Relaxed surfaces of BaAg3Al5 (Cmcm)

Miller indices refer to the conventional cell with roughly a = 4.2 Å, b = 13.2 Å, c = 13.2 Å. A slab's termination, or an adsorbate's site, needn't be the most stable one. Unless it was free, the lattice is the bulk crystal's, which may come from another functional.

A (100) slab (30 Ag, 50 Al and 10 Ba atoms), relaxed in PBEsol:
90
Lattice="13.1891 0 0 0 13.2792 0 0 0 24.23" pbc="T T F"
Al 0 0 7.758
Al 0 6.64 7.758
Ag 8.083 0.476 7.878
Ba 2.204 3.32 7.852
Ag 11.515 3.32 7.884
Ag 8.083 6.164 7.878
Ag 5.106 7.115 7.878
Ag 1.674 9.959 7.884
Ba 10.985 9.959 7.852
Ag 5.106 12.803 7.878
Al 10.659 0.816 7.961
Al 5.895 2 8.026
Al 5.895 4.64 8.026
Al 10.659 5.824 7.961
Al 2.53 7.455 7.961
Al 7.294 8.639 8.026
Al 7.294 11.279 8.026
Al 2.53 12.464 7.961
Ba 8.756 3.32 9.927
Ba 4.434 9.959 9.927
Al 6.595 0 10.029
Ag 1.45 0.61 10.001
Al 4 0.833 10.006
Al 12.415 1.977 9.968
Al 12.415 4.662 9.968
Al 4 5.807 10.006
Ag 1.45 6.03 10.001
Al 6.595 6.64 10.029
Ag 11.739 7.249 10.001
Al 9.189 7.472 10.006
Al 0.774 8.617 9.968
Al 0.774 11.302 9.968
Al 9.189 12.446 10.006
Ag 11.739 12.669 10.001
Ag 4.891 3.32 10.067
Ag 8.298 9.959 10.067
Al 0 0 12.115
Ag 8.114 0.6 12.115
Al 10.638 0.825 12.115
Al 5.853 1.972 12.115
Ba 2.06 3.32 12.115
Ag 11.555 3.32 12.115
Al 5.853 4.667 12.115
Al 10.638 5.815 12.115
Ag 8.114 6.04 12.115
Al 0 6.64 12.115
Ag 5.076 7.239 12.115
Al 2.552 7.464 12.115
Al 7.336 8.612 12.115
Ag 1.634 9.959 12.115
Ba 11.129 9.959 12.115
Al 7.336 11.307 12.115
Al 2.552 12.455 12.115
Ag 5.076 12.68 12.115
Al 6.595 0 14.201
Ag 1.45 0.61 14.229
Al 4 0.833 14.223
Ag 4.891 3.32 14.163
Al 4 5.807 14.223
Ag 1.45 6.03 14.229
Al 6.595 6.64 14.201
Ag 11.739 7.249 14.229
Al 9.189 7.472 14.223
Ag 8.298 9.959 14.163
Al 9.189 12.446 14.223
Ag 11.739 12.669 14.229
Al 12.415 1.977 14.262
Ba 8.756 3.32 14.303
Al 12.415 4.662 14.262
Al 0.774 8.617 14.262
Ba 4.434 9.959 14.303
Al 0.774 11.302 14.262
Al 5.895 2 16.204
Al 5.895 4.64 16.204
Al 7.294 8.639 16.204
Al 7.294 11.279 16.204
Al 10.659 0.816 16.269
Ag 11.515 3.32 16.346
Al 10.659 5.824 16.269
Al 2.53 7.455 16.269
Ag 1.674 9.959 16.346
Al 2.53 12.464 16.269
Ag 8.083 0.476 16.352
Ba 2.204 3.32 16.378
Ag 8.083 6.164 16.352
Ag 5.106 7.115 16.352
Ba 10.985 9.959 16.378
Ag 5.106 12.803 16.352
Al 0 0 16.472
Al 0 6.64 16.472

A (001) slab (12 Ag, 20 Al and 4 Ba atoms), relaxed in PBEsol:
36
Lattice="6.9231 0 0 -2.5662 8.0299 0 0 0 29.0792" pbc="T T F"
Ba 3.264 3.217 8.313
Al -0.189 3.122 8.9
Ag 0.613 0.602 8.959
Al -1.086 6.021 9.205
Al 1.179 4.917 10.426
Al 2.697 0.518 10.473
Ag 5.089 1.454 10.537
Ag 3.612 5.642 10.635
Al -1.272 4.003 11.291
Ag 0.853 2.425 11.502
Al -2.398 7.966 11.529
Ag -0.402 6.386 11.928
Al 3.232 3.165 12.022
Al 2.012 7.215 12.166
Al 5.688 1.722 13.148
Al 4.347 5.762 13.237
Ba 2.153 0.592 14.543
Ag 4.207 3.478 14.452
Ba 0.87 4.607 14.536
Ag 2.924 7.493 14.627
Al 5.63 1.747 15.842
Al 4.405 5.737 15.932
Al 3.295 3.2 16.914
Al 1.949 7.18 17.057
Ag 0.881 2.371 17.151
Al -1.115 3.951 17.551
Ag -0.43 6.44 17.578
Al -2.555 8.018 17.788
Ag 4.895 1.627 18.444
Ag 3.806 5.469 18.542
Al 1.414 4.533 18.606
Al 2.462 0.902 18.653
Al 0.197 2.006 19.874
Ag -0.67 4.617 20.12
Al -1.472 7.137 20.179
Ba 1.981 7.232 20.766

A (113) slab (24 Ag, 40 Al and 8 Ba atoms), relaxed in PBEsol with the first 29 atoms held:
72
Lattice="6.9231 0 0 -3.0738 17.928 0 0 0 27.7353" pbc="T T F"
Al 1.158 2.334 12.05
Al -0.075 12.813 12.061
Ba 3.312 14.557 12.117
Ag 6.424 0.145 12.337
Ag 3.573 1.598 12.425
Al 2.441 8.674 12.38
Al 0 9.836 12.381
Al 4.482 10.997 12.381
Ba 3.612 5.115 12.644
Al 0.075 6.859 12.7
Al -1.158 17.338 12.712
Ag 4.856 8.373 13.149
Ag 0.27 4.346 13.492
Al -0.075 14.782 13.848
Al 5.715 2.192 13.888
Al 1.283 17.451 13.868
Ag -1.553 12.628 14.244
Ag 0.784 8.602 14.586
Al -1.358 10.115 15.035
Al 3.724 17.564 15.024
Ba 2.028 11.859 15.091
Ag 2.067 15.376 15.311
Al 1.158 5.977 15.354
Al 5.64 7.138 15.355
Al 3.199 8.3 15.355
Ag -0.784 16.829 15.399
Ba 2.328 2.418 15.618
Al 5.715 4.161 15.674
Al -2.441 14.64 15.685
Al 5.592 2.26 8.133
Al -0.085 4.913 8.074
Ag 4.34 0.007 8.326
Ag 3.31 13.947 8.857
Al 1.125 15.386 8.959
Ba -2.197 17.285 9.115
Al 2.268 4.992 9.164
Ag 4.709 4.427 9.434
Ag 0.847 2.728 9.455
Al 1.251 12.599 9.531
Al -1.154 13.695 9.472
Ba 4.896 7.912 9.597
Al 3.647 11.364 9.6
Al 3.276 2.1 9.685
Al 1.494 9.636 9.705
Ag -0.778 11.045 10.092
Ag 1.459 7.134 10.401
Al 0.006 4.917 10.902
Al 1.251 17.447 10.87
Al 5.613 2.408 11.009
Ag -0.207 15.333 11.298
Ag 2.039 11.331 11.811
Ag 3.601 5.658 15.954
Ag 5.848 1.629 16.445
Al 0.025 14.686 16.738
Al -1.312 12.045 16.861
Al 1.301 17.463 16.893
Ag 4.115 9.874 17.311
Ag -0.516 5.96 17.631
Al 4.142 7.392 18.038
Al 1.979 5.637 18.145
Ba 0.749 9.078 18.069
Al 2.467 14.906 18.086
Al -0.121 3.318 18.235
Al 4.393 4.422 18.238
Ag 0.793 12.714 18.265
Al 3.257 12.071 18.385
Ag -2.007 14.103 18.365
Ba -2.107 17.644 18.608
Al 4.531 1.667 18.783
Ag 2.331 3.064 18.873
Ag 1.461 17.095 19.448
Al 0.115 14.952 19.558

A (010) slab (12 Ag, 20 Al and 4 Ba atoms), relaxed in PBEsol:
36
Lattice="4.215 0 0 0 13.2792 0 0 0 27.5201" pbc="T T F"
Al 0 7.448 7.917
Al 0 12.471 7.917
Ba 0 3.32 8.498
Ag 0 9.959 8.673
Ag 2.107 0.601 8.86
Ag 2.107 6.038 8.86
Al 2.107 8.601 9.621
Al 2.107 11.318 9.621
Al 0 6.65 10.46
Al 0 13.269 10.46
Al 2.107 1.968 11.168
Al 2.107 4.671 11.168
Ag 2.107 7.239 11.985
Ag 2.107 12.679 11.985
Ag 0 3.32 12.076
Ba 0 9.959 12.517
Al 0 0.859 12.989
Al 0 5.78 12.989
Al 2.107 7.499 14.531
Al 2.107 12.42 14.531
Ba 2.107 3.32 15.004
Ag 2.107 9.959 15.444
Ag 0 0.6 15.535
Ag 0 6.04 15.535
Al 0 8.608 16.352
Al 0 11.311 16.352
Al 2.107 0.01 17.06
Al 2.107 6.629 17.06
Al 0 1.962 17.899
Al 0 4.678 17.899
Ag 0 7.241 18.66
Ag 0 12.678 18.66
Ag 2.107 3.32 18.847
Ba 2.107 9.959 19.022
Al 2.107 0.809 19.603
Al 2.107 5.831 19.603

A (021) slab (24 Ag, 40 Al and 8 Ba atoms), relaxed in PBEsol:
72
Lattice="8.43 0 0 2.1075 14.8265 0 0 0 27.6127" pbc="T T F"
Al 2.091 8.43 8.196
Ba 2.111 12.839 8.621
Ba 6.326 12.784 8.647
Al 2.127 0.871 9.037
Al 6.308 0.911 8.975
Ag 4.085 9.969 8.994
Ag 8.548 9.995 9.055
Ag 4.211 2.589 9.174
Ag 8.436 2.561 9.169
Al 4.241 7.466 9.521
Al 8.393 7.477 9.528
Al 6.307 9.254 10.247
Al 4.217 4.962 10.517
Al 8.424 4.953 10.519
Ag 2.101 6.612 10.711
Ag 6.32 6.578 10.724
Al 2.104 2.946 10.78
Al 6.329 2.931 10.781
Al 2.111 9.291 10.752
Ag 4.25 13.997 11.034
Ag 8.421 14.074 10.98
Al 4.209 0.836 11.139
Al 8.455 0.85 11.141
Al 4.208 11.354 11.121
Al 8.438 11.424 11.163
Al 2.087 13.275 12.251
Al 6.382 13.254 12.382
Ag 4.214 3.129 12.473
Ag 8.433 3.133 12.495
Ag 6.31 10.541 12.556
Al 6.317 4.825 12.704
Al 2.111 4.859 12.677
Ag 2.116 10.713 12.8
Ba 4.226 7.833 13.374
Ba 8.41 7.832 13.379
Al 4.319 11.923 13.75
Al 8.326 11.703 13.863
Ba 2.127 0.968 14.234
Ba 6.311 0.966 14.239
Ag 2.099 12.912 14.813
Al 8.426 3.941 14.935
Al 4.22 3.974 14.909
Ag 2.105 5.666 15.117
Ag 6.324 5.671 15.14
Ag 6.335 13.085 15.057
Al 6.263 10.371 15.23
Al 2.128 10.351 15.362
Al 4.207 12.201 16.45
Al 2.083 7.949 16.471
Al 6.329 7.963 16.474
Al 8.437 12.272 16.491
Ag 4.224 9.552 16.633
Ag 8.394 9.628 16.579
Al 4.208 5.868 16.832
Al 8.434 5.854 16.833
Ag 4.217 2.221 16.889
Ag 8.436 2.188 16.901
Al 2.104 14.335 16.861
Al 2.113 3.846 17.094
Al 6.321 3.838 17.095
Al 6.338 14.371 17.366
Al 2.144 1.322 18.085
Al 6.297 1.334 18.092
Ag 2.101 6.239 18.443
Ag 6.326 6.21 18.438
Al 4.229 7.888 18.638
Al 8.41 7.929 18.575
Ag 4.097 13.631 18.558
Ag 8.56 13.657 18.618
Ba 2.104 10.787 18.991
Ba 6.319 10.842 18.966
Al 8.446 0.369 19.417

A (130) slab (24 Ag, 40 Al and 8 Ba atoms), relaxed in PBEsol with the first 29 atoms held:
72
Lattice="9.1357 0 0 0 13.2792 0 0 0 27.4554" pbc="T T F"
Ba 4.839 3.32 11.416
Ba 7.983 9.959 11.511
Al 5.152 7.5 11.716
Al 5.152 12.419 11.716
Ag 8.344 3.32 11.856
Al 2.386 8.63 11.984
Al 2.386 11.289 11.984
Ag 2.923 0.568 12.499
Ag 2.923 6.072 12.499
Al 0.385 0 12.984
Al 0.385 6.64 12.984
Ag 6.982 7.207 13.47
Ag 6.982 12.711 13.47
Al 7.519 1.99 13.985
Al 7.519 4.649 13.985
Ag 1.561 9.959 14.113
Al 4.754 0.861 14.253
Al 4.754 5.779 14.253
Ba 1.922 3.32 14.458
Ba 5.066 9.959 14.553
Al 2.235 7.5 14.758
Al 2.235 12.419 14.758
Ag 5.427 3.32 14.899
Al 8.605 8.63 15.026
Al 8.605 11.289 15.026
Ag 0.006 0.568 15.541
Ag 0.006 6.072 15.541
Al 6.603 0 16.027
Al 6.603 6.64 16.027
Al 1.131 0.801 8.304
Al 3.8 1.938 8.312
Ba 7.537 3.32 8.292
Al 3.8 4.702 8.312
Al 1.131 5.838 8.304
Ag 7.504 9.959 8.298
Ba 1.846 9.959 8.445
Ag 1.681 3.32 8.643
Al 7.974 7.353 8.662
Al 7.974 12.565 8.662
Al 5.342 8.623 9.016
Al 5.342 11.295 9.016
Ag 5.743 0.559 9.37
Ag 5.743 6.08 9.37
Al 3.258 6.944 9.738
Al 3.258 12.974 9.738
Ag 0.75 7.306 10.488
Ag 0.75 12.613 10.488
Al 1.296 1.974 10.91
Al 1.296 4.666 10.91
Al 7.659 0.838 11.132
Al 7.659 5.801 11.132
Ag 4.497 9.959 11.129
Ag 4.1 7.26 16.402
Ag 4.1 12.658 16.402
Al 2.017 0.857 17.141
Al 4.712 1.951 17.135
Al 4.712 4.688 17.135
Al 2.017 5.782 17.141
Ag 7.806 9.959 17.215
Ba 8.135 3.32 17.567
Ba 2.162 9.959 17.743
Ag 2.547 3.32 17.789
Al 8.468 7.502 17.828
Al 8.468 12.417 17.828
Al 5.667 8.622 18.047
Al 5.667 11.297 18.047
Ag 6.362 0.523 18.614
Ag 6.362 6.117 18.614
Al 3.907 6.692 19.083
Al 3.907 13.226 19.083
Ag 1.363 6.921 19.302
Ag 1.363 12.998 19.302

A (131) slab (24 Ag, 40 Al and 8 Ba atoms), relaxed in PBEsol with the first 26 atoms held:
72
Lattice="9.1357 0 0 2.917 13.6233 0 0 0 27.6512" pbc="T T F"
Ba 7.983 7.998 12
Ag 2.923 3.988 12.095
Al 2.386 6.597 12.164
Al 7.671 12.14 12.642
Al 10.436 13.301 12.632
Al 9.52 4.433 12.695
Al 5.152 10.35 12.749
Al 2.386 9.189 12.758
Al 7.519 2.27 13.226
Ag 6.982 4.878 13.296
Ba 1.922 0.868 13.39
Al 4.754 3.311 13.74
Ag 5.427 0.77 13.82
Ag 2.923 11.567 13.831
Al 9.52 10.905 14.178
Ag 10.697 7.417 14.536
Ag 6.982 10.243 14.525
Al 2.235 4.876 14.616
Ba 5.066 7.319 14.966
Ag 9.142 3.309 15.061
Al 8.605 5.918 15.13
Al 4.754 11.461 15.607
Al 7.519 12.622 15.598
Al 6.603 3.754 15.661
Al 8.605 8.509 15.724
Al 2.235 9.67 15.715
Ag 8.533 12.579 8.048
Al 5.991 12.331 8.215
Ag 3.52 11.706 8.548
Ag 7.309 8.772 8.726
Al 7.812 6.273 8.966
Ba 10.903 8.749 9.029
Al 5.161 7.273 9.155
Ag 5.724 4.783 9.324
Al 10.541 12.847 9.627
Al 1.341 0.371 9.691
Al 3.199 5.329 9.666
Al 5.155 9.961 9.653
Al 7.868 11.006 9.92
Ba 4.841 1.551 10.308
Al 1.321 2.963 10.293
Ag 9.878 5.577 10.278
Al 7.725 3.996 10.699
Ag 8.334 1.456 10.8
Ag 5.797 12.27 10.972
Al 3.277 11.656 11.198
Ag 4.471 8.145 11.516
Ag 9.886 10.911 11.543
Al 5.083 5.591 11.753
Ba 8.119 0.14 16.235
Al 4.635 1.608 16.189
Ag 4.079 4.234 16.266
Al 1.925 2.673 16.591
Ag 2.5 0.142 16.752
Ag 9.107 10.937 16.752
Al 6.601 10.25 17.32
Al 8.446 4.105 17.649
Ag 7.964 6.657 17.588
Ag 4.083 9.505 17.551
Al 5.766 5.226 18.022
Ba 2.215 6.582 18.021
Ag 6.256 2.588 18.082
Al 5.87 7.863 18.427
Al 4.681 11.872 18.444
Al 8.671 8.972 18.544
Al 10.999 10.485 18.508
Al 3.784 2.782 18.675
Ag 1.269 3.292 19.068
Al 1.788 0.794 19.209
Ba 8.081 13.027 19.245
Al 8.313 1.769 19.334
Ag 11.643 12.855 19.438

A (112) slab (18 Ag, 30 Al and 6 Ba atoms), relaxed in PBEsol:
54
Lattice="6.9231 0 0 2.5662 15.5182 0 0 0 25.915" pbc="T T F"
Ag 1.111 4.079 8.107
Ba 0.912 0.522 8.416
Ag 8.101 8.691 8.379
Al 3.359 3.048 8.465
Ag 9.002 12.691 8.692
Al 6.797 13.998 8.765
Al 7.217 6.281 9.064
Al 5.691 3.849 9.384
Al 6.924 11.252 9.363
Al 4.544 12.569 9.42
Al 4.323 0.937 9.841
Al 2.465 10.361 9.868
Ba 3.664 6.796 10.474
Ag 4.898 10.092 10.502
Al 6.955 8.479 10.599
Al 1.227 3.905 10.709
Ag 5.406 14.567 10.95
Ag 6.395 1.859 11.187
Ag 3.661 3.27 11.175
Ag 7.316 6.18 11.695
Ba 8.929 13.901 11.81
Al 1.894 1.291 11.912
Ag 7.668 10.645 11.98
Al 5.554 12.179 12.088
Al 5.81 4.158 12.354
Al 3.166 10.38 12.684
Al 4.357 1.527 12.957
Al 5.64 9.286 12.957
Al 8.114 8.191 13.231
Al 5.47 14.414 13.561
Al 5.726 6.392 13.827
Ag 3.612 7.927 13.935
Al 6.82 1.762 14.003
Ba 2.351 4.671 14.105
Ag 3.964 12.391 14.22
Ag 2.319 1.194 14.728
Ag 7.619 15.301 14.74
Ag 5.874 4.005 14.965
Al 3.13 14.667 15.206
Al 4.325 10.093 15.316
Ag 6.382 8.479 15.413
Ba 7.616 11.775 15.441
Al 1.892 8.21 16.047
Al 4.391 2.116 16.074
Al 6.736 6.002 16.495
Al 5.589 14.722 16.531
Al 4.356 7.319 16.552
Al 4.063 12.29 16.851
Al 4.483 4.573 17.15
Ag 2.278 5.88 17.223
Al 5.355 0.005 17.45
Ba 0.878 2.531 17.499
Ag 3.179 9.881 17.536
Ag 3.246 14.492 17.808

A (110) slab (18 Ag, 30 Al and 6 Ba atoms), relaxed in PBEsol:
54
Lattice="6.9231 0 0 0 13.2792 0 0 0 27.8448" pbc="T T F"
Al 6.888 6.377 8.071
Ag 1.712 9.946 8.538
Ba 2.161 3.59 8.626
Al 2.241 7.375 8.762
Al 2.414 12.4 8.999
Ag 4.705 7.106 9.243
Ag 4.89 12.824 9.408
Al 5.565 2.092 9.708
Al 5.681 4.705 9.839
Al 6.852 8.557 9.843
Al 0.009 11.288 10.07
Ag 0.7 0.612 10.215
Ag 0.851 6.05 10.699
Al 3.15 0.972 10.989
Al 3.311 5.862 11.198
Ba 3.668 9.871 11.167
Ag 4.07 3.394 11.455
Al 5.632 0.134 11.834
Al 5.695 6.987 11.874
Ag 0.207 9.763 12.24
Al 1.108 12.294 12.551
Ba 0.768 3.313 12.668
Al 1.229 7.391 12.933
Ag 3.558 12.669 13.297
Ag 3.688 7.138 13.532
Al 4.2 1.969 13.623
Al 4.318 4.599 13.85
Al 5.679 11.239 13.995
Al 5.797 8.609 14.222
Ag 6.309 0.498 14.313
Ag 6.439 6.03 14.548
Al 1.845 0.751 14.912
Ba 2.306 9.953 15.176
Al 1.966 5.655 15.294
Ag 2.867 3.123 15.605
Al 4.302 0.348 15.971
Al 4.365 6.773 16.011
Ag 5.927 10.034 16.39
Al 6.686 12.501 16.647
Ba 6.329 3.231 16.678
Al 6.847 7.612 16.856
Ag 2.223 12.689 17.145
Ag 2.374 7.251 17.63
Al 3.065 4.648 17.775
Al 3.145 1.917 18.002
Al 4.316 11.345 18.006
Al 4.432 8.731 18.137
Ag 5.107 6.185 18.437
Ag 5.292 0.466 18.602
Al 0.66 5.76 18.846
Al 0.833 0.735 19.083
Ba 0.913 10.23 19.219
Ag 1.362 3.306 19.307
Al 3.109 13.017 19.774

A (131) slab (48 Ag, 80 Al and 16 Ba atoms), relaxed in PBEsol:
144
Lattice="13.9321 0 0 -3.8256 17.8665 0 0 0 27.6628" pbc="T T F"
Al 13.556 0.127 7.87
Ag 12.846 2.614 8.266
Ag 10.969 11.301 8.41
Ag 7.315 16.246 8.443
Ag 8.816 7.057 8.532
Al 4.929 15.138 8.628
Ba 9.524 3.636 8.732
Al 6.438 6.112 8.717
Ba 7.712 12.504 8.681
Al 6.888 8.888 8.834
Ag 2.873 16.756 8.943
Al 5.151 17.863 8.852
Ag 4.559 7.837 9.088
Al 1.317 2.045 9.209
Al 6.58 1.457 9.337
Al -0.768 5.058 9.253
Al -2.346 13.737 9.285
Al 9.734 15.799 9.338
Al 9.495 9.407 9.388
Al 4.612 10.445 9.365
Al -0.548 11.311 9.432
Al 11.432 0.752 9.545
Al 11.253 6.95 9.496
Al 3.734 2.772 9.93
Ag 6.171 3.905 9.919
Ag 4.451 12.959 9.872
Ba -0.592 16.948 9.891
Ba 1.258 8.018 10.016
Al 2 11.855 9.977
Al 4.053 5.602 10.248
Ag 1.637 4.462 10.296
Ag -1.956 9.321 10.36
Ag 0.055 13.637 10.384
Al 2.454 14.707 10.368
Ag 13.833 0.311 10.62
Al 13.037 2.805 10.875
Al 10.934 11.678 10.971
Ag 7.566 9.759 11.203
Ag 9.556 13.948 11.165
Ag 9.468 0.868 11.267
Ag 11.339 5.007 11.299
Al 3.322 17.539 11.43
Al 5.213 8.655 11.495
Ag 5.129 1.453 11.73
Ba 6.423 15.285 11.749
Al 7.53 2.609 11.846
Ba 8.198 6.297 11.795
Ag 3.223 10.413 11.79
Al 5.683 11.534 11.815
Al -0.097 5.11 12.191
Al 12.155 7.528 12.204
Al -1.885 13.925 12.229
Al 5.016 4.044 12.293
Al 9.926 9.592 12.31
Al 3.285 13.012 12.305
Al 10.31 16.355 12.287
Al 11.858 0.698 12.444
Al 8.242 12.016 12.397
Al 10.05 3.103 12.514
Al 2.468 5.527 12.704
Al 0.7 14.512 12.787
Ba 1.886 1.769 13.031
Ag 4.875 6.591 12.979
Ba -0.016 10.742 13.032
Ag 3.131 15.545 13.026
Ag 0.567 7.308 13.435
Al 2.92 8.451 13.374
Ag -1.221 16.221 13.376
Al 1.11 17.399 13.387
Ag 12.517 3.101 13.456
Ag 10.634 11.973 13.567
Al 9.41 14.299 13.781
Al 11.44 5.475 13.882
Ag 10.216 7.801 14.095
Ag 6.352 12.466 14.228
Ag 8.334 16.673 14.207
Al 5.808 2.375 14.276
Ag 8.139 3.553 14.287
Al 3.999 11.322 14.289
Ba 8.858 0.138 14.632
Ag 3.788 4.228 14.637
Ba 6.935 9.032 14.631
Ag 2.044 13.183 14.684
Al 6.218 5.262 14.876
Al 4.45 14.246 14.958
Al -3.132 16.671 15.149
Al 12.818 1.209 15.219
Al -1.324 7.758 15.266
Al 10.54 3.419 15.376
Al 8.803 5.849 15.434
Al 3.633 6.761 15.357
Al 10.925 10.181 15.353
Al 1.903 15.73 15.37
Al 8.696 12.246 15.459
Al 7.015 14.663 15.471
Al 1.235 8.239 15.848
Al -0.611 17.164 15.817
Ag 5.615 0.454 15.933
Ba 0.495 4.488 15.914
Ag 3.695 9.361 15.873
Ba -1.28 13.476 15.867
Al 3.597 2.235 16.232
Al 1.706 11.118 16.167
Ag 1.276 1.039 16.395
Ag 9.511 14.767 16.364
Ag 11.295 5.826 16.498
Ag -0.648 10.014 16.46
Al 9.916 8.096 16.691
Al 7.813 16.969 16.788
Ag 10.843 1.596 17.043
Al 4.465 5.066 17.294
Ag 6.863 6.137 17.279
Ag 8.874 10.453 17.303
Al 2.865 14.171 17.415
Ag 5.281 15.312 17.367
Ba 5.66 11.755 17.647
Al 4.919 7.919 17.686
Ag 0.747 15.869 17.744
Al 3.185 17.002 17.733
Ba 7.51 2.825 17.772
Ag 2.467 6.814 17.791
Al 13.245 1.155 18.118
Al 7.466 8.463 18.231
Al 9.598 12.823 18.167
Al 4.164 0.45 18.326
Al 11.117 3.975 18.325
Al 2.306 9.329 18.298
Al 11.356 10.367 18.275
Al 9.264 6.037 18.377
Al 7.687 14.715 18.41
Al 5.602 17.729 18.454
Ag 2.36 11.936 18.575
Ag 4.046 3.018 18.72
Al 1.767 1.91 18.811
Al 0.03 10.886 18.829
Al 0.48 13.661 18.945
Ba -2.605 16.138 18.931
Al 1.99 4.636 19.034
Ba -0.793 7.269 18.981
Ag -1.898 12.716 19.131
Ag -0.396 3.528 19.219
Ag 9.882 8.473 19.253
Ag 8.004 17.16 19.397
Al 11.12 1.78 19.793
